Relaxed crystal structures

AgMg2AlTe4 (Pmn21), relaxed in r2SCAN:
{"group": "Pmn2_1", "cell": {"a": 9.058, "b": 7.724, "c": 7.392}, "sites": [["Ag", "2a", 0, 0.8423, 0], ["Mg", "4b", 0.252, 0.3284, -0.0003], ["Al", "2a", 0, 0.1744, 0.4973], ["Te", "2a", 0, 0.8534, 0.3801], ["Te", "2a", 0, 0.1783, 0.8531], ["Te", "4b", 0.2403, 0.3277, 0.3789]]}
